Relaxed structures from a DFT study of interstitial H at the (101) twin boundary in C54 TiSi2

They can include metastable forms and reference structures, such as a clean host or a free molecule. Learned potentials proposed many of the starting structures, and made any amorphous part.

A periodic cell (HSi112Ti56), relaxed in r2SCAN with the first 20 atoms held:
169
Lattice="8.228 4.885 0 -8.228 4.885 0 0 0 28.9399" pbc="T T T"
Si 2.457 2.661 0
Ti -3.067 2.868 0
Si -0.41 2.869 0
Si -6.571 5.103 0
Si 1.657 5.103 0
Si -3.704 5.312 0
Ti -1.047 5.31 0
Si 4.524 5.312 0
Ti 7.181 5.31 0
Si 2.457 7.546 0
Ti -3.067 7.753 0
Si -0.41 7.754 0
Ti 1.037 1.695 1.979
Ti -5.151 4.137 1.979
Ti 3.077 4.137 1.979
Ti 1.037 6.58 1.979
Ti 1.037 1.695 26.961
Ti -5.151 4.137 26.961
Ti 3.077 4.137 26.961
Ti 1.037 6.58 26.961
Si 0.29 4.135 2.037
Si -4.403 6.577 2.038
Si 3.824 6.577 2.038
Si 0.29 9.019 2.036
Si -1.761 1.705 2.066
Si -2.354 4.148 2.067
Si 5.873 4.147 2.067
Si -1.76 6.59 2.067
Si -0.308 0.537 4.121
Si -3.809 2.983 4.127
Ti -1.03 2.98 4.128
Si 1.762 2.953 4.09
Si 4.419 2.983 4.128
Si -5.875 5.396 4.094
Ti -3.085 5.424 4.13
Si -0.306 5.425 4.125
Si 2.353 5.397 4.093
Ti 5.143 5.423 4.129
Si 1.759 7.839 4.093
Ti -1.031 7.865 4.129
Si -2.362 1.82 6.201
Si 0.315 1.795 6.178
Si -4.426 4.246 6.194
Ti 1.026 4.239 6.166
Si 3.801 4.246 6.194
Si -1.756 4.264 6.2
Si 6.474 4.262 6.202
Ti -5.143 6.688 6.176
Si -2.364 6.707 6.204
Si 0.307 6.686 6.191
Ti 3.086 6.688 6.174
Ti 1.025 9.126 6.173
Si -0.3 3.074 8.225
Si 1.759 5.523 8.228
Ti -1.028 0.641 8.286
Ti -3.09 3.088 8.287
Si 2.353 3.078 8.263
Ti 5.139 3.089 8.29
Si -6.481 5.515 8.259
Si -3.811 5.532 8.265
Ti -1.031 5.528 8.294
Si 4.427 5.529 8.262
Si -0.314 7.97 8.265
Si 2.36 7.964 8.257
Ti 1.026 1.911 10.335
Si 0.125 4.303 10.309
Ti -5.152 4.354 10.339
Ti 3.09 4.358 10.341
Si -4.424 6.794 10.34
Ti 1.021 6.776 10.327
Si 3.822 6.806 10.33
Si 0.301 9.238 10.341
Si -1.764 1.933 10.361
Si -2.41 4.39 10.372
Si 5.881 4.381 10.367
Si -1.774 6.828 10.375
H 1.533 5.143 10.948
Si -0.284 0.759 12.434
Si -3.825 3.202 12.44
Si 1.77 3.154 12.421
Si 4.41 3.202 12.439
Si -5.871 5.616 12.41
Si 1.759 8.051 12.405
Ti -1.032 3.201 12.469
Ti -3.082 5.644 12.493
Si 2.435 5.617 12.478
Ti 5.159 5.644 12.478
Si -0.33 5.657 12.481
Ti -1.039 8.088 12.486
Si 0.405 2.027 14.478
Ti 3.072 2.029 14.474
Si -2.444 2.222 14.471
Ti -7.18 4.468 14.472
Si -4.515 4.471 14.481
Ti 1.051 4.471 14.469
Si 3.729 4.468 14.499
Si -1.667 4.654 14.478
Si 6.57 4.67 14.475
Si 0.412 6.915 14.491
Ti 3.078 6.92 14.491
Si -2.452 7.116 14.478
Si -0.286 0.757 16.517
Si -3.82 3.202 16.523
Ti -1.034 3.198 16.465
Si 1.762 3.192 16.543
Si 4.409 3.199 16.529
Si -5.868 5.635 16.544
Ti -3.072 5.642 16.459
Si -0.288 5.641 16.518
Ti 5.157 5.643 16.466
Ti -1.034 8.083 16.462
Si 1.763 8.081 16.55
Si 2.354 5.635 16.55
Si -1.758 1.94 18.576
Ti 1.032 1.915 18.607
Ti -5.142 4.357 18.609
Si -2.352 4.383 18.575
Si 0.308 4.354 18.608
Ti 3.087 4.356 18.61
Si 5.878 4.382 18.577
Si -4.419 6.796 18.61
Si -1.757 6.824 18.575
Ti 1.031 6.799 18.609
Si 3.809 6.797 18.609
Si 0.308 9.24 18.608
Ti -1.025 0.649 20.654
Ti -3.085 3.092 20.654
Si -0.309 3.09 20.675
Si 2.364 3.074 20.683
Ti 5.144 3.091 20.654
Si -6.474 5.516 20.682
Si -3.801 5.532 20.676
Ti -1.025 5.534 20.654
Si 1.754 5.516 20.683
Si 4.427 5.532 20.676
Si -0.309 7.975 20.675
Si 2.364 7.959 20.683
Si -2.36 1.822 22.738
Si 0.312 1.806 22.746
Si -4.424 4.248 22.746
Si 3.804 4.248 22.746
Si -1.751 4.264 22.738
Si 6.477 4.264 22.738
Si -2.36 6.707 22.738
Si 0.312 6.691 22.746
Ti 1.029 4.246 22.768
Ti -5.14 6.689 22.768
Ti 3.088 6.689 22.768
Ti 1.029 9.132 22.768
Si -0.305 0.542 24.813
Si -3.807 2.984 24.813
Ti -1.029 2.982 24.811
Si 1.761 2.955 24.847
Si 4.421 2.984 24.813
Si -5.874 5.398 24.847
Ti -3.084 5.424 24.811
Si -0.305 5.427 24.813
Si 2.354 5.398 24.847
Ti 5.144 5.424 24.811
Si 1.761 7.84 24.847
Ti -1.029 7.867 24.811
Si -1.758 1.706 26.873
Si -2.356 4.148 26.873
Si 0.29 4.136 26.903
Si 5.872 4.148 26.873
Si -4.404 6.578 26.903
Si -1.758 6.591 26.873
Si 3.824 6.578 26.903
Si 0.29 9.021 26.903

A periodic cell (HSi112Ti56), relaxed in r2SCAN with the first 20 atoms held:
169
Lattice="8.228 4.885 0 -8.228 4.885 0 0 0 28.9399" pbc="T T T"
Si 2.457 2.661 0
Ti -3.067 2.868 0
Si -0.41 2.869 0
Si -6.571 5.103 0
Si 1.657 5.103 0
Si -3.704 5.312 0
Ti -1.047 5.31 0
Si 4.524 5.312 0
Ti 7.181 5.31 0
Si 2.457 7.546 0
Ti -3.067 7.753 0
Si -0.41 7.754 0
Ti 1.037 1.695 1.979
Ti -5.151 4.137 1.979
Ti 3.077 4.137 1.979
Ti 1.037 6.58 1.979
Ti 1.037 1.695 26.961
Ti -5.151 4.137 26.961
Ti 3.077 4.137 26.961
Ti 1.037 6.58 26.961
Si 0.29 4.135 2.037
Si -4.404 6.577 2.037
Si 3.823 6.577 2.037
Si 0.29 9.02 2.037
Si -1.76 1.706 2.067
Si -2.354 4.148 2.066
Si 5.874 4.148 2.067
Si -1.76 6.591 2.067
Si -0.306 0.541 4.125
Si -3.807 2.982 4.123
Ti -1.03 2.982 4.129
Si 1.76 2.955 4.094
Si 4.418 2.983 4.127
Si -5.876 5.398 4.092
Ti -3.084 5.423 4.128
Si -0.305 5.426 4.126
Si 2.354 5.397 4.094
Ti 5.144 5.423 4.13
Si 1.76 7.839 4.093
Ti -1.03 7.867 4.13
Si -2.362 1.823 6.204
Si 0.306 1.804 6.19
Si -4.43 4.244 6.181
Ti 1.026 4.245 6.174
Si 3.805 4.248 6.194
Si -1.755 4.265 6.203
Si 6.475 4.264 6.203
Ti -5.143 6.688 6.172
Si -2.36 6.709 6.199
Si 0.309 6.688 6.193
Ti 3.087 6.688 6.174
Ti 1.025 9.129 6.172
Si 2.346 3.091 8.244
Si -3.81 5.529 8.224
Ti -1.027 0.645 8.288
Ti -3.08 3.09 8.291
Si -0.307 3.084 8.263
Ti 5.143 3.085 8.29
Si -6.482 5.521 8.251
Ti -1.033 5.531 8.297
Si 1.753 5.528 8.254
Si 4.428 5.532 8.266
Si -0.301 7.974 8.263
Si 2.365 7.965 8.256
Ti 1.032 1.907 10.337
Ti -5.151 4.364 10.337
Si 0.353 4.357 10.336
Ti 3.08 4.375 10.335
Ti 1.042 6.802 10.339
Si 3.818 6.807 10.341
Si -4.503 6.854 10.261
Si 0.298 9.236 10.34
Si -1.766 1.896 10.378
Si -2.194 4.325 10.357
Si 5.864 4.372 10.367
Si -1.71 6.854 10.362
H -3.624 5.333 10.738
Si -0.291 0.752 12.438
Si 1.759 3.185 12.407
Si 4.398 3.179 12.415
Si -5.897 5.622 12.423
Si -0.278 5.642 12.441
Si 2.36 5.626 12.411
Si 1.756 8.063 12.411
Si -3.828 3.173 12.46
Ti -1.042 3.196 12.475
Ti -3.063 5.613 12.469
Ti 5.153 5.623 12.484
Ti -1.04 8.078 12.489
Si 0.404 2.025 14.477
Ti 3.071 2.022 14.471
Si -2.444 2.216 14.473
Ti -7.182 4.466 14.475
Si -4.517 4.467 14.485
Ti 1.048 4.465 14.474
Si 3.713 4.46 14.471
Si -1.657 4.66 14.476
Si 6.565 4.657 14.475
Si 0.407 6.907 14.481
Ti 3.072 6.907 14.476
Si -2.46 7.1 14.472
Si -0.289 0.753 16.516
Si -3.82 3.196 16.518
Ti -1.036 3.194 16.464
Si 1.76 3.187 16.544
Si 4.406 3.195 16.514
Si -5.871 5.631 16.544
Ti -3.072 5.636 16.465
Si -0.286 5.638 16.519
Si 2.36 5.628 16.543
Ti 5.154 5.637 16.459
Ti -1.036 8.078 16.461
Si 1.761 8.072 16.544
Si -1.758 1.935 18.574
Ti 1.032 1.91 18.607
Ti -5.142 4.353 18.607
Si -2.352 4.378 18.575
Si 0.309 4.35 18.607
Ti 3.087 4.353 18.607
Si 5.876 4.378 18.572
Si -4.418 6.793 18.606
Si -1.757 6.82 18.574
Ti 1.032 6.795 18.607
Si 3.809 6.793 18.606
Si 0.308 9.235 18.605
Ti -1.026 0.645 20.652
Ti -3.085 3.088 20.653
Si -0.309 3.086 20.674
Si 2.364 3.07 20.682
Ti 5.143 3.089 20.652
Si -6.475 5.513 20.681
Si -3.802 5.529 20.674
Ti -1.025 5.531 20.653
Si 1.754 5.513 20.682
Si 4.427 5.529 20.674
Si -0.309 7.972 20.674
Si 2.363 7.955 20.681
Si -2.36 1.82 22.737
Si 0.312 1.804 22.745
Si -4.424 4.246 22.744
Si 3.804 4.246 22.745
Si -1.751 4.262 22.737
Si 6.477 4.262 22.737
Si -2.361 6.705 22.737
Si 0.312 6.689 22.745
Ti 1.028 4.244 22.767
Ti -5.14 6.687 22.767
Ti 3.088 6.687 22.767
Ti 1.028 9.129 22.767
Si -0.305 0.54 24.812
Si -3.808 2.983 24.812
Ti -1.029 2.98 24.811
Si 1.761 2.954 24.847
Si 4.42 2.983 24.812
Si -5.874 5.397 24.847
Ti -3.084 5.423 24.81
Si -0.305 5.425 24.812
Si 2.354 5.397 24.847
Ti 5.144 5.423 24.811
Si 1.761 7.839 24.847
Ti -1.029 7.865 24.811
Si -1.758 1.705 26.873
Si -2.355 4.148 26.872
Si 0.29 4.135 26.902
Si 5.872 4.147 26.873
Si -4.404 6.578 26.902
Si -1.758 6.59 26.873
Si 3.824 6.577 26.902
Si 0.29 9.02 26.902

A periodic cell (HSi112Ti56), relaxed in r2SCAN with the first 20 atoms held:
169
Lattice="8.228 4.885 0 -8.228 4.885 0 0 0 28.9399" pbc="T T T"
Si 2.457 2.661 0
Ti -3.067 2.868 0
Si -0.41 2.869 0
Si -6.571 5.103 0
Si 1.657 5.103 0
Si -3.704 5.312 0
Ti -1.047 5.31 0
Si 4.524 5.312 0
Ti 7.181 5.31 0
Si 2.457 7.546 0
Ti -3.067 7.753 0
Si -0.41 7.754 0
Ti 1.037 1.695 1.979
Ti -5.151 4.137 1.979
Ti 3.077 4.137 1.979
Ti 1.037 6.58 1.979
Ti 1.037 1.695 26.961
Ti -5.151 4.137 26.961
Ti 3.077 4.137 26.961
Ti 1.037 6.58 26.961
Si 0.29 4.135 2.037
Si -4.404 6.577 2.037
Si 3.824 6.577 2.038
Si 0.29 9.02 2.037
Si -1.76 1.705 2.066
Si -2.354 4.148 2.067
Si 5.874 4.147 2.066
Si -1.76 6.59 2.066
Si -0.306 0.539 4.123
Si -3.809 2.983 4.126
Ti -1.028 2.981 4.128
Si 1.763 2.954 4.092
Si 4.421 2.982 4.125
Si -5.874 5.396 4.093
Ti -3.085 5.423 4.129
Si -0.306 5.425 4.126
Si 2.353 5.397 4.092
Ti 5.143 5.423 4.128
Si 1.761 7.839 4.093
Ti -1.029 7.864 4.127
Si -2.36 1.822 6.2
Si 0.314 1.802 6.184
Si -4.423 4.245 6.194
Ti 1.03 4.244 6.17
Si 3.803 4.245 6.191
Si -1.752 4.264 6.201
Si 6.473 4.26 6.194
Ti -5.14 6.686 6.172
Si -2.36 6.706 6.202
Si 0.31 6.688 6.191
Ti 3.086 6.686 6.171
Ti 1.028 9.129 6.172
Si -0.289 3.092 8.243
Ti -1.018 0.638 8.266
Ti -3.085 3.088 8.291
Si 2.366 3.072 8.257
Ti 5.142 3.091 8.289
Si -6.469 5.514 8.259
Si -3.803 5.531 8.263
Ti -1.025 5.533 8.288
Si 1.753 5.515 8.255
Si 4.43 5.528 8.253
Si -0.308 7.97 8.263
Si 2.357 7.959 8.255
Ti 1.033 1.911 10.336
Si -1.673 1.963 10.271
Ti -5.137 4.347 10.342
Si -2.35 4.419 10.346
Si 0.308 4.352 10.33
Ti 3.082 4.351 10.334
Si -4.417 6.793 10.335
Ti 1.021 6.794 10.331
Si 3.758 6.785 10.294
Si 0.307 9.236 10.331
Si 5.873 4.405 10.36
Si -1.758 6.841 10.362
H -2.569 2.385 11.777
Si -0.276 0.746 12.439
Si 1.76 3.187 12.404
Si 4.396 3.199 12.428
Si -5.876 5.633 12.408
Si -0.297 5.639 12.432
Si 2.337 5.626 12.399
Si 1.708 8.068 12.4
Si -3.979 3.24 12.474
Ti -1.041 3.188 12.463
Ti -3.081 5.639 12.486
Ti 5.146 5.656 12.488
Ti -1.049 8.083 12.481
Si 0.395 2.028 14.481
Ti 3.062 2.034 14.474
Si -2.443 2.21 14.505
Ti -7.191 4.471 14.476
Si -4.526 4.483 14.518
Ti 1.04 4.468 14.474
Si 3.709 4.473 14.479
Si -1.663 4.645 14.471
Si 6.554 4.665 14.477
Si 0.396 6.909 14.478
Ti 3.065 6.915 14.469
Si -2.455 7.106 14.473
Si -0.295 0.756 16.523
Si -3.825 3.194 16.527
Ti -1.037 3.197 16.477
Si 1.755 3.195 16.546
Si 4.402 3.197 16.516
Si -5.879 5.639 16.549
Ti -3.076 5.638 16.463
Si -0.292 5.64 16.517
Si 2.354 5.636 16.544
Ti 5.151 5.635 16.481
Ti -1.042 8.082 16.462
Si 1.753 8.078 16.546
Si -1.762 1.937 18.582
Ti 1.027 1.914 18.61
Ti -5.146 4.356 18.609
Si -2.355 4.38 18.579
Si 0.305 4.354 18.61
Ti 3.083 4.357 18.608
Si 5.872 4.378 18.582
Si -4.421 6.796 18.608
Si -1.761 6.822 18.576
Ti 1.028 6.799 18.609
Si 3.804 6.796 18.613
Si 0.305 9.238 18.609
Ti -1.027 0.648 20.657
Ti -3.089 3.09 20.657
Si -0.312 3.089 20.677
Si 2.361 3.073 20.683
Ti 5.14 3.089 20.656
Si -6.477 5.516 20.684
Si -3.805 5.531 20.676
Ti -1.028 5.534 20.656
Si 1.751 5.516 20.684
Si 4.424 5.53 20.678
Si -0.312 7.974 20.676
Si 2.36 7.958 20.684
Si -2.362 1.821 22.739
Si 0.311 1.805 22.747
Si -4.426 4.248 22.747
Si 3.802 4.248 22.747
Si -1.753 4.263 22.739
Si 6.475 4.263 22.74
Si -2.362 6.706 22.739
Si 0.31 6.69 22.747
Ti 1.026 4.246 22.769
Ti -5.142 6.689 22.769
Ti 3.086 6.688 22.769
Ti 1.026 9.131 22.769
Si -0.306 0.541 24.814
Si -3.809 2.984 24.814
Ti -1.03 2.981 24.812
Si 1.76 2.955 24.848
Si 4.42 2.984 24.814
Si -5.875 5.398 24.848
Ti -3.085 5.424 24.812
Si -0.306 5.426 24.814
Si 2.353 5.398 24.848
Ti 5.143 5.424 24.812
Si 1.76 7.84 24.848
Ti -1.03 7.866 24.812
Si -1.758 1.705 26.873
Si -2.356 4.148 26.873
Si 0.29 4.135 26.903
Si 5.872 4.148 26.873
Si -4.404 6.578 26.903
Si -1.758 6.59 26.873
Si 3.824 6.578 26.903
Si 0.29 9.02 26.903

A periodic cell (HSi112Ti56), relaxed in r2SCAN with the first 20 atoms held:
169
Lattice="8.228 4.885 0 -8.228 4.885 0 0 0 28.9399" pbc="T T T"
Si 2.457 2.661 0
Ti -3.067 2.868 0
Si -0.41 2.869 0
Si -6.571 5.103 0
Si 1.657 5.103 0
Si -3.704 5.312 0
Ti -1.047 5.31 0
Si 4.524 5.312 0
Ti 7.181 5.31 0
Si 2.457 7.546 0
Ti -3.067 7.753 0
Si -0.41 7.754 0
Ti 1.037 1.695 1.979
Ti -5.151 4.137 1.979
Ti 3.077 4.137 1.979
Ti 1.037 6.58 1.979
Ti 1.037 1.695 26.961
Ti -5.151 4.137 26.961
Ti 3.077 4.137 26.961
Ti 1.037 6.58 26.961
Si 0.289 4.135 2.037
Si -4.404 6.577 2.037
Si 3.824 6.577 2.037
Si 0.289 9.02 2.038
Si -1.76 1.705 2.066
Si -2.355 4.148 2.066
Si 5.873 4.148 2.066
Si -1.76 6.59 2.066
Si -0.307 0.541 4.126
Si -3.81 2.983 4.126
Ti -1.03 2.982 4.128
Si 1.759 2.954 4.093
Si 4.418 2.983 4.126
Si -5.876 5.397 4.092
Ti -3.086 5.424 4.128
Si -0.307 5.427 4.126
Si 2.351 5.397 4.092
Ti 5.142 5.423 4.127
Si 1.759 7.839 4.093
Ti -1.031 7.867 4.128
Si -2.362 1.821 6.198
Si 0.309 1.804 6.193
Si -4.428 4.246 6.191
Ti 1.024 4.245 6.17
Si 3.798 4.245 6.189
Si -1.756 4.265 6.2
Si 6.473 4.264 6.201
Ti -5.145 6.687 6.171
Si -2.364 6.707 6.201
Si 0.309 6.689 6.192
Ti 3.085 6.687 6.17
Ti 1.024 9.13 6.171
Ti -1.032 0.65 8.288
Ti -3.091 3.087 8.278
Si -0.316 3.089 8.26
Si 2.357 3.071 8.255
Ti 5.136 3.089 8.286
Si -6.481 5.515 8.257
Si -3.81 5.529 8.261
Ti -1.03 5.534 8.284
Si 1.75 5.514 8.254
Si 4.425 5.527 8.252
Si -0.314 7.975 8.262
Si 2.355 7.958 8.253
Ti 1.025 1.913 10.334
Ti -5.153 4.352 10.335
Si -2.356 4.387 10.339
Si 0.306 4.351 10.322
Ti 3.078 4.351 10.329
Si -4.426 6.793 10.329
Ti 1.024 6.797 10.327
Si 3.804 6.787 10.302
Si 0.295 9.239 10.332
Si -1.767 1.947 10.368
Si 5.865 4.387 10.363
Si -1.767 6.831 10.358
Si -0.298 0.759 12.431
Si -3.943 3.17 12.386
Si 1.757 3.19 12.399
Si 4.395 3.203 12.428
Si -5.888 5.634 12.402
Si 2.354 5.633 12.393
Si -0.266 5.659 12.397
Si 1.716 8.081 12.398
Ti -1.05 3.206 12.494
Ti -3.086 5.626 12.457
Ti 5.147 5.644 12.476
Ti -1.051 8.086 12.475
H -2.505 4.081 13.24
Si 0.402 2.029 14.479
Ti 3.069 2.026 14.47
Si -2.422 2.165 14.503
Ti -7.197 4.471 14.474
Si -4.568 4.471 14.495
Ti 1.052 4.476 14.469
Si 3.714 4.468 14.475
Si 6.567 4.655 14.475
Si -1.525 4.783 14.537
Si 0.394 6.912 14.477
Ti 3.071 6.914 14.464
Si -2.468 7.103 14.465
Si -0.29 0.755 16.522
Si -3.81 3.191 16.51
Ti -1.036 3.204 16.462
Si 1.762 3.191 16.544
Si 4.403 3.189 16.517
Si -5.873 5.634 16.546
Ti -3.068 5.633 16.464
Si 2.367 5.635 16.542
Ti 5.153 5.623 16.481
Ti -1.04 8.079 16.467
Si 1.761 8.079 16.542
Si -0.253 5.65 16.572
Si -1.755 1.936 18.576
Ti 1.035 1.91 18.609
Si 0.317 4.348 18.622
Ti -5.141 4.354 18.608
Si -2.352 4.378 18.58
Ti 3.091 4.354 18.608
Si 5.881 4.376 18.584
Si -4.417 6.793 18.61
Si -1.756 6.821 18.581
Ti 1.04 6.798 18.612
Si 3.816 6.796 18.606
Si 0.31 9.236 18.61
Ti -1.023 0.646 20.656
Ti -3.083 3.089 20.656
Si -0.31 3.085 20.681
Si 2.366 3.071 20.683
Ti 5.144 3.087 20.657
Si -6.472 5.513 20.684
Si -3.8 5.529 20.676
Ti -1.023 5.53 20.658
Si 1.759 5.514 20.686
Si 4.429 5.529 20.676
Si -0.306 7.971 20.678
Si 2.367 7.958 20.684
Si -2.358 1.819 22.739
Si 0.315 1.803 22.748
Si -4.422 4.246 22.747
Si 3.806 4.246 22.747
Si -1.75 4.262 22.74
Si 6.479 4.262 22.739
Si -2.358 6.705 22.74
Si 0.315 6.689 22.747
Ti 1.03 4.244 22.769
Ti -5.138 6.687 22.769
Ti 3.09 6.687 22.769
Ti 1.03 9.129 22.769
Si -0.304 0.54 24.814
Si -3.806 2.983 24.814
Ti -1.027 2.98 24.813
Si 1.762 2.954 24.848
Si 4.422 2.983 24.814
Si -5.873 5.397 24.848
Ti -3.083 5.423 24.812
Si -0.305 5.425 24.814
Si 2.355 5.397 24.848
Ti 5.145 5.423 24.812
Si 1.762 7.839 24.848
Ti -1.027 7.865 24.812
Si -1.758 1.705 26.873
Si -2.355 4.148 26.873
Si 0.291 4.135 26.903
Si 5.873 4.148 26.873
Si -4.404 6.578 26.903
Si -1.758 6.59 26.873
Si 3.824 6.577 26.903
Si 0.291 9.02 26.903

A periodic cell (HSi112Ti56), relaxed in r2SCAN with the first 20 atoms held:
169
Lattice="8.228 4.885 0 -8.228 4.885 0 0 0 28.9399" pbc="T T T"
Si 2.457 2.661 0
Ti -3.067 2.868 0
Si -0.41 2.869 0
Si -6.571 5.103 0
Si 1.657 5.103 0
Si -3.704 5.312 0
Ti -1.047 5.31 0
Si 4.524 5.312 0
Ti 7.181 5.31 0
Si 2.457 7.546 0
Ti -3.067 7.753 0
Si -0.41 7.754 0
Ti 1.037 1.695 1.979
Ti -5.151 4.137 1.979
Ti 3.077 4.137 1.979
Ti 1.037 6.58 1.979
Ti 1.037 1.695 26.961
Ti -5.151 4.137 26.961
Ti 3.077 4.137 26.961
Ti 1.037 6.58 26.961
Si 0.29 4.135 2.038
Si -4.403 6.577 2.038
Si 3.824 6.577 2.038
Si 0.289 9.02 2.038
Si -1.759 1.706 2.067
Si -2.354 4.148 2.067
Si 5.874 4.148 2.067
Si -1.76 6.591 2.067
Si -0.305 0.542 4.127
Si -3.808 2.983 4.127
Ti -1.03 2.982 4.129
Si 1.761 2.955 4.094
Si 4.419 2.984 4.127
Si -5.875 5.397 4.093
Ti -3.084 5.424 4.129
Si -0.305 5.427 4.127
Si 2.354 5.397 4.094
Ti 5.144 5.425 4.13
Si 1.761 7.84 4.094
Ti -1.029 7.867 4.129
Si -2.361 1.823 6.204
Si 0.311 1.805 6.194
Si -4.427 4.246 6.191
Ti 1.027 4.246 6.173
Si 3.804 4.247 6.194
Si -1.753 4.264 6.202
Si 6.475 4.266 6.203
Ti -5.142 6.688 6.172
Si -2.36 6.708 6.201
Si 0.311 6.69 6.193
Ti 3.086 6.688 6.174
Ti 1.028 9.131 6.173
Ti -1.026 0.649 8.289
Ti -3.087 3.092 8.289
Si -0.31 3.089 8.265
Si 2.36 3.076 8.255
Ti 5.142 3.092 8.286
Si -6.474 5.517 8.259
Si -3.8 5.53 8.252
Ti -1.026 5.533 8.286
Si 1.752 5.515 8.259
Si 4.422 5.533 8.265
Si -0.307 7.975 8.261
Si 2.362 7.96 8.261
Ti 1.033 1.913 10.342
Ti -5.152 4.356 10.338
Si 0.297 4.356 10.332
Ti 3.082 4.351 10.338
Si -4.415 6.796 10.293
Ti 1.029 6.796 10.333
Si 3.805 6.797 10.334
Si 0.299 9.233 10.333
Si -1.761 1.953 10.362
Si -2.359 4.39 10.363
Si 5.883 4.401 10.354
Si -1.753 6.831 10.356
Si -0.34 0.765 12.435
Si -3.837 3.214 12.432
Si 1.703 3.223 12.393
Si 4.477 3.263 12.369
Si -6.042 5.577 12.388
Si -0.285 5.644 12.431
Si 2.363 5.626 12.4
Si 1.763 8.036 12.411
Ti -1.053 3.205 12.484
Ti -3.062 5.649 12.48
Ti 5.156 5.664 12.482
Ti -1.046 8.08 12.48
H -4.625 6.603 12.755
Si 0.39 2.028 14.48
Ti 3.062 2.006 14.454
Si -2.461 2.232 14.479
Si -4.508 4.445 14.499
Ti -7.182 4.469 14.468
Ti 1.043 4.469 14.474
Si 3.713 4.452 14.454
Si -1.661 4.666 14.479
Si 6.571 4.667 14.476
Si 0.401 6.908 14.479
Ti 3.069 6.899 14.473
Si -2.436 7.1 14.49
Si -0.293 0.753 16.518
Si -3.822 3.191 16.527
Ti -1.04 3.194 16.466
Si 1.749 3.194 16.545
Si 4.4 3.191 16.513
Si -5.878 5.629 16.546
Ti -3.075 5.633 16.471
Si -0.289 5.637 16.52
Si 2.359 5.628 16.543
Ti 5.149 5.632 16.455
Ti -1.038 8.079 16.464
Si 1.76 8.071 16.541
Si -1.761 1.933 18.575
Ti 1.032 1.909 18.604
Si 0.307 4.349 18.607
Ti 3.084 4.35 18.605
Ti -5.144 4.35 18.607
Si -2.352 4.375 18.578
Si 5.873 4.376 18.572
Si -4.419 6.79 18.606
Si -1.761 6.819 18.575
Ti 1.031 6.794 18.606
Si 3.806 6.789 18.61
Si 0.306 9.234 18.606
Ti -1.028 0.644 20.652
Ti -3.087 3.086 20.653
Si -0.311 3.084 20.674
Si 2.362 3.07 20.681
Ti 5.141 3.087 20.652
Si -6.475 5.512 20.681
Si -3.803 5.527 20.675
Ti -1.026 5.529 20.654
Si 1.752 5.511 20.681
Si 4.425 5.526 20.675
Si -0.311 7.97 20.674
Si 2.361 7.954 20.681
Si -2.361 1.818 22.737
Si 0.311 1.802 22.744
Si -4.425 4.245 22.745
Si 3.802 4.244 22.745
Si -1.752 4.261 22.737
Si 6.476 4.261 22.737
Si -2.361 6.703 22.737
Si 0.311 6.687 22.745
Ti 1.027 4.243 22.767
Ti -5.141 6.685 22.767
Ti 3.087 6.685 22.767
Ti 1.027 9.128 22.767
Si -0.306 0.539 24.812
Si -3.808 2.982 24.812
Ti -1.029 2.979 24.811
Si 1.76 2.954 24.846
Si 4.42 2.982 24.812
Si -5.874 5.396 24.846
Ti -3.085 5.422 24.811
Si -0.306 5.425 24.812
Si 2.353 5.396 24.846
Ti 5.144 5.422 24.811
Si 1.761 7.839 24.846
Ti -1.029 7.865 24.811
Si -1.758 1.705 26.873
Si -2.356 4.147 26.873
Si 0.29 4.135 26.902
Si 5.872 4.147 26.872
Si -4.404 6.577 26.902
Si -1.758 6.59 26.873
Si 3.824 6.577 26.902
Si 0.29 9.02 26.902
